Relaxed structures: bilayer CaI2

The layers stand free in vacuum.

One layer alone (CaI2), relaxed in r2SCAN+rVV10:
3
Lattice="4.4683 0 0 -2.2342 3.8697 0 0 0 25.92" pbc="T T F"
I 2.234 1.29 14.68
Ca 0 0 16.452
I 0 2.58 18.225
